Relaxed structures: I-42d ZnGeAs2(100) on I4/mcm AgAuF4(100)

1 cell of ZnGeAs2(100) on 1 of AgAuF4(100), with [010] along [010]; the film is strained by −0.6% and −3.2% in the plane and +1.9% along its normal. The learned potential PET-MAD placed the film on the substrate, for up to three pairs of terminations. DFT then relaxed up to 6 Å on each side of the interface, with the rest of the substrate held and the rest of the film rigid, and the same atoms of each slab alone.

The interface (16 Ag, 32 As, 16 Au, 64 F, 16 Ge and 16 Zn atoms), relaxed in r2SCAN+rVV10:
160
Lattice="5.6233 0 0 0 10.8029 0 0 0 60.48" pbc="T T F"
F 4.431 1.355 7.393
F 1.191 4.026 7.395
F 1.2 6.756 7.392
F 4.446 9.42 7.395
Au 0.156 5.396 8.286
Au 5.474 10.796 8.284
Ag 2.811 2.695 8.365
Ag 2.811 8.097 8.374
F 0.91 1.361 9.193
F 4.703 4.039 9.195
F 4.717 6.763 9.194
F 0.927 9.444 9.198
F 3.752 1.381 10.246
F 1.873 4.013 10.248
F 1.869 6.78 10.248
F 3.756 9.418 10.252
Au 2.776 0 11.215
Ag 5.623 2.698 11.158
Au 2.847 5.399 11.214
Ag 0.002 8.1 11.156
F 1.805 1.383 12.182
F 3.823 4.02 12.183
F 3.82 6.782 12.18
F 1.8 9.424 12.184
F 4.64 1.384 13.083
F 0.983 4.018 13.083
F 0.983 6.785 13.083
F 4.64 9.419 13.083
Au 0 0 14.066
Ag 2.812 2.701 14.066
Au 0 5.401 14.066
Ag 2.812 8.102 14.066
F 0.983 1.384 15.05
F 4.64 4.018 15.05
F 4.64 6.785 15.05
F 0.983 9.419 15.05
F 3.795 1.384 15.895
F 1.828 4.018 15.895
F 1.828 6.785 15.895
F 3.795 9.419 15.895
Au 2.812 0 16.878
Ag 0 2.701 16.878
Au 2.812 5.401 16.878
Ag 0 8.102 16.878
F 1.828 1.384 17.861
F 3.795 4.018 17.861
F 3.795 6.785 17.861
F 1.828 9.419 17.861
F 4.64 1.384 18.706
F 0.983 4.018 18.706
F 0.983 6.785 18.706
F 4.64 9.419 18.706
Au 0 0 19.69
Ag 2.812 2.701 19.69
Au 0 5.401 19.69
Ag 2.812 8.102 19.69
F 0.983 1.384 20.673
F 4.64 4.018 20.673
F 4.64 6.785 20.673
F 0.983 9.419 20.673
F 3.795 1.384 21.518
F 1.828 4.018 21.518
F 1.828 6.785 21.518
F 3.795 9.419 21.518
Au 2.812 0 22.501
Ag 0 2.701 22.501
Au 2.812 5.401 22.501
Ag 0 8.102 22.501
F 1.828 1.384 23.485
F 3.795 4.018 23.485
F 3.795 6.785 23.485
F 1.828 9.419 23.485
F 4.662 9.44 24.22
F 4.614 1.365 24.447
F 0.864 3.914 24.44
F 0.976 6.639 24.448
Ag 2.779 7.947 25.26
Au 5.59 10.736 25.333
Ag 2.746 2.663 25.372
Au 5.569 5.309 25.448
F 0.994 9.315 26.202
F 4.513 4.006 26.44
F 4.681 6.758 26.392
F 0.908 1.196 26.46
F 3.69 9.241 26.853
F 1.524 3.642 27.181
F 3.518 1.554 27.376
Ag 0.301 8.064 27.992
Zn 3.363 10.626 28.02
F 1.804 6.169 28.137
Ag 5.444 2.446 28.29
F 5.227 10.421 28.647
F 4.899 5.742 28.917
Au 2.044 4.432 28.993
F 3.281 7.998 29.126
Au 1.502 10.22 29.723
F 2.277 2.659 29.807
Ge 4.149 6.816 30.085
As 5.039 2.057 30.811
As 0.22 8.213 31.011
As 2.694 5.286 31.139
As 3.169 0.303 31.177
Zn 4.12 3.741 32.345
Ge 1.177 1.274 32.408
Zn 1.261 6.64 32.514
Ge 4.287 9.344 32.497
As 5.486 5.188 33.849
As 2.634 2.579 33.874
As 2.783 7.965 33.854
As 0.001 10.66 33.97
Zn 4.097 1.214 35.294
Ge 1.296 3.92 35.328
Ge 4.139 6.582 35.304
Zn 1.378 9.26 35.348
As 2.718 5.253 36.743
As 5.533 2.55 36.757
As 5.529 7.957 36.754
As 2.722 10.655 36.77
Ge 1.314 1.202 38.199
Zn 4.128 3.909 38.198
Zn 1.313 6.6 38.197
Ge 4.125 9.3 38.2
As 2.717 2.556 39.636
As 2.721 7.951 39.639
As 5.53 10.655 39.625
As 5.534 5.254 39.652
Zn 4.124 1.199 41.079
Ge 1.314 3.899 41.082
Ge 4.126 6.603 41.081
Zn 1.316 9.311 41.08
As 5.533 2.55 42.521
As 2.718 5.253 42.506
As 5.529 7.957 42.518
As 2.722 10.655 42.534
Ge 1.314 1.202 43.963
Zn 4.128 3.909 43.961
Zn 1.313 6.6 43.96
Ge 4.125 9.3 43.964
As 2.717 2.556 45.4
As 5.534 5.254 45.415
As 2.721 7.951 45.403
As 5.53 10.655 45.388
Zn 4.124 1.199 46.842
Ge 1.314 3.899 46.846
Ge 4.126 6.603 46.845
Zn 1.316 9.311 46.843
As 5.488 2.55 48.219
As 2.737 5.276 48.274
As 5.533 7.95 48.323
As 2.713 10.669 48.289
Ge 1.24 1.209 49.67
Zn 4.203 3.947 49.727
Zn 1.46 6.711 49.795
Ge 4.064 9.286 49.779
As 2.294 2.964 51.046
As 0.473 4.724 51.115
As 5.294 0.11 51.202
As 3.029 7.755 51.361
Zn 1.328 9.298 51.511
Ge 0.83 3.309 52.991

The strained slab of I-42d ZnGeAs2(100) alone (32 As, 16 Ge and 16 Zn atoms), relaxed in r2SCAN+rVV10:
64
Lattice="5.6233 0 0 0 10.8029 0 0 0 38.4" pbc="T T F"
Ge 3.188 7.158 7.439
Zn 3.963 0.87 8.704
As 0.046 2.415 8.87
As 3.119 5.473 9.129
As 2.298 10.064 9.072
As 4.91 7.213 9.226
Ge 1.046 0.882 10.479
Zn 4.114 3.458 10.46
Zn 1.246 6.223 10.578
Ge 3.854 8.956 10.619
As 2.528 2.236 11.895
As 5.377 4.886 11.986
As 5.304 10.342 11.97
As 2.471 7.661 12.088
Zn 3.904 0.905 13.399
Ge 1.154 3.549 13.419
Ge 3.944 6.267 13.415
Zn 1.06 9.043 13.461
As 2.534 4.922 14.846
As 5.348 2.219 14.86
As 5.344 7.626 14.857
As 2.537 10.324 14.873
Ge 1.13 0.871 16.302
Zn 3.943 3.578 16.301
Zn 1.128 6.269 16.3
Ge 3.941 8.969 16.303
As 2.532 2.224 17.739
As 2.537 7.62 17.742
As 5.345 10.324 17.728
As 5.349 4.922 17.755
Zn 3.94 0.868 19.182
Ge 1.129 3.568 19.185
Ge 3.941 6.272 19.184
Zn 1.131 8.98 19.183
As 5.348 2.219 20.624
As 2.534 4.922 20.61
As 5.344 7.626 20.621
As 2.537 10.324 20.637
Ge 1.13 0.871 22.066
Zn 3.943 3.578 22.064
Zn 1.128 6.269 22.064
Ge 3.941 8.969 22.067
As 2.532 2.224 23.503
As 5.349 4.922 23.518
As 2.537 7.62 23.506
As 5.345 10.324 23.491
Zn 3.94 0.868 24.945
Ge 1.129 3.568 24.949
Ge 3.941 6.272 24.948
Zn 1.131 8.98 24.946
As 5.303 2.219 26.322
As 2.552 4.944 26.377
As 5.348 7.619 26.426
As 2.528 10.338 26.392
Ge 1.055 0.878 27.773
Zn 4.018 3.616 27.83
Zn 1.275 6.38 27.898
Ge 3.879 8.955 27.882
As 2.109 2.633 29.149
As 0.288 4.393 29.218
As 5.109 10.581 29.305
As 2.845 7.423 29.464
Zn 1.143 8.966 29.614
Ge 0.646 2.978 31.094

The interface (16 Ag, 32 As, 16 Au, 64 F, 16 Ge and 16 Zn atoms), relaxed in r2SCAN+rVV10:
160
Lattice="5.6233 0 0 0 10.8029 0 0 0 60.48" pbc="T T F"
F 4.431 1.355 7.557
F 1.191 4.026 7.559
F 1.2 6.756 7.556
F 4.446 9.42 7.56
Au 5.474 10.796 8.449
Ag 2.811 2.695 8.53
Au 0.156 5.396 8.45
Ag 2.811 8.097 8.538
F 0.91 1.361 9.357
F 4.703 4.039 9.359
F 4.717 6.763 9.358
F 0.927 9.444 9.362
F 3.752 1.381 10.411
F 1.873 4.013 10.412
F 1.869 6.78 10.412
F 3.756 9.418 10.416
Ag 5.623 2.698 11.323
Ag 0.002 8.1 11.321
Au 2.776 0 11.379
Au 2.847 5.399 11.378
F 1.805 1.383 12.346
F 3.823 4.02 12.347
F 3.82 6.782 12.345
F 1.8 9.424 12.348
F 4.64 1.384 13.247
F 0.983 4.018 13.247
F 0.983 6.785 13.247
F 4.64 9.419 13.247
Au 0 0 14.231
Ag 2.812 2.701 14.231
Au 0 5.401 14.231
Ag 2.812 8.102 14.231
F 0.983 1.384 15.214
F 4.64 4.018 15.214
F 4.64 6.785 15.214
F 0.983 9.419 15.214
F 3.795 1.384 16.059
F 1.828 4.018 16.059
F 1.828 6.785 16.059
F 3.795 9.419 16.059
Au 2.812 0 17.042
Ag 0 2.701 17.042
Au 2.812 5.401 17.042
Ag 0 8.102 17.042
F 1.828 1.384 18.025
F 3.795 4.018 18.025
F 3.795 6.785 18.025
F 1.828 9.419 18.025
F 4.64 1.384 18.871
F 0.983 4.018 18.871
F 0.983 6.785 18.871
F 4.64 9.419 18.871
Au 0 0 19.854
Ag 2.812 2.701 19.854
Au 0 5.401 19.854
Ag 2.812 8.102 19.854
F 0.983 1.384 20.837
F 4.64 4.018 20.837
F 4.64 6.785 20.837
F 0.983 9.419 20.837
F 3.795 1.384 21.682
F 1.828 4.018 21.682
F 1.828 6.785 21.682
F 3.795 9.419 21.682
Au 2.812 0 22.665
Ag 0 2.701 22.665
Au 2.812 5.401 22.665
Ag 0 8.102 22.665
F 1.828 1.384 23.649
F 3.795 4.018 23.649
F 3.795 6.785 23.649
F 1.828 9.419 23.649
F 4.69 1.263 24.361
F 0.989 4.058 24.511
F 1.027 6.813 24.499
F 4.678 9.346 24.615
Ag 2.66 2.76 25.457
Au 0.065 5.454 25.509
Au 5.53 0.013 25.579
Ag 2.773 8.144 25.565
F 4.754 6.894 26.43
F 0.739 1.491 26.51
F 4.735 4.087 26.533
F 0.826 9.54 26.793
F 3.603 1.339 26.868
F 2.127 6.88 27.487
F 3.565 9.492 27.511
F 2.301 3.695 27.674
Ag 4.438 2.607 28.269
Au 2.09 10.5 28.356
Au 1.244 5.448 28.644
Ag 4.424 7.261 28.64
F 0.582 0.607 29.218
As 3.465 0.93 29.86
As 0.238 3.732 29.909
F 2.727 8.278 29.9
F 5.597 8.86 30.227
Zn 1.193 7.308 30.356
F 3.531 5.846 30.58
Ge 1.814 2.226 31.126
Zn 4.683 10.129 31.326
Ge 4.598 4.861 31.623
As 0.458 0.839 32.631
As 0.506 6.436 32.607
As 3.067 8.841 32.634
As 3.089 3.48 32.798
Zn 4.707 2.208 34.107
Zn 1.832 5.067 34.129
Ge 4.683 7.772 34.071
Ge 1.927 10.365 34.095
As 0.45 3.643 35.54
As 3.319 6.365 35.529
As 0.477 9.068 35.537
As 3.277 0.92 35.567
Ge 1.869 2.284 36.975
Ge 4.681 4.989 36.974
Zn 1.871 7.696 36.973
Zn 4.68 10.387 36.972
As 0.465 0.935 38.414
As 3.274 3.639 38.4
As 0.461 6.343 38.411
As 3.277 9.04 38.427
Zn 4.683 2.295 39.855
Zn 1.868 4.986 39.854
Ge 4.681 7.686 39.857
Ge 1.87 10.39 39.856
As 3.272 0.941 41.293
As 0.466 3.639 41.309
As 3.277 6.337 41.296
As 0.462 9.04 41.282
Ge 1.869 2.284 42.739
Ge 4.681 4.989 42.738
Zn 1.871 7.696 42.736
Zn 4.68 10.387 42.736
As 0.465 0.935 44.178
As 3.274 3.639 44.163
As 0.461 6.343 44.175
As 3.277 9.04 44.19
Zn 4.683 2.295 45.618
Zn 1.868 4.986 45.617
Ge 4.681 7.686 45.621
Ge 1.87 10.39 45.62
As 0.462 9.04 47.045
As 3.272 0.941 47.057
As 0.466 3.639 47.072
As 3.277 6.337 47.059
Zn 4.755 10.431 48.439
Ge 1.81 2.292 48.544
Ge 4.667 4.947 48.508
Zn 1.818 7.633 48.526
As 3.383 9.03 49.743
As 0.541 0.831 50.014
As 3.257 3.614 50.015
As 0.347 6.312 49.987
Zn 4.059 1.494 51.024
Zn 2.211 5.491 51.214
Ge 2.321 10.514 51.307
Ge 4.749 7.897 51.395
As 1.139 8.85 52.796
As 2.92 7.061 52.905

The strained slab of I-42d ZnGeAs2(100) alone (32 As, 16 Ge and 16 Zn atoms), relaxed in r2SCAN+rVV10:
64
Lattice="5.6233 0 0 0 10.8029 0 0 0 38.4" pbc="T T F"
As 3.641 1.69 7.608
As 5.427 3.453 7.739
Ge 1.815 2.5 9.136
Ge 4.255 5.136 9.216
Zn 4.332 0.108 9.287
Zn 2.501 6.904 9.475
As 0.588 0.905 10.513
As 0.418 6.233 10.501
As 3.312 9.018 10.456
As 3.167 3.662 10.775
Zn 4.721 2.23 11.947
Ge 4.789 7.732 11.934
Ge 1.904 10.338 11.981
Zn 1.796 5.047 12.133
As 3.299 0.911 13.423
As 3.336 6.409 13.419
As 0.492 9.047 13.426
As 0.432 3.608 13.467
Ge 1.875 2.28 14.875
Ge 4.688 4.984 14.874
Zn 1.878 7.692 14.873
Zn 4.686 10.383 14.871
As 0.471 0.931 16.314
As 3.28 3.635 16.299
As 0.467 6.338 16.311
As 3.284 9.036 16.326
Zn 4.689 2.291 17.754
Zn 1.874 4.981 17.753
Ge 4.687 7.681 17.757
Ge 1.876 10.386 17.756
As 3.279 0.937 19.193
As 0.472 3.635 19.208
As 3.283 6.332 19.195
As 0.468 9.036 19.181
Ge 1.875 2.28 20.639
Ge 4.688 4.984 20.637
Zn 1.878 7.692 20.636
Zn 4.686 10.383 20.635
As 0.471 0.931 22.077
As 3.28 3.635 22.063
As 0.467 6.338 22.074
As 3.284 9.036 22.09
Zn 4.689 2.291 23.518
Zn 1.874 4.981 23.517
Ge 4.687 7.681 23.52
Ge 1.876 10.386 23.519
As 0.468 9.036 24.945
As 3.279 0.937 24.956
As 0.472 3.635 24.972
As 3.283 6.332 24.959
Zn 4.761 10.427 26.339
Ge 1.816 2.288 26.444
Ge 4.673 4.943 26.408
Zn 1.824 7.629 26.426
As 3.389 9.026 27.642
As 0.547 0.827 27.913
As 3.263 3.61 27.915
As 0.353 6.308 27.886
Zn 4.065 1.49 28.924
Zn 2.217 5.486 29.114
Ge 2.327 10.51 29.207
Ge 4.755 7.893 29.295
As 1.145 8.845 30.696
As 2.926 7.057 30.805
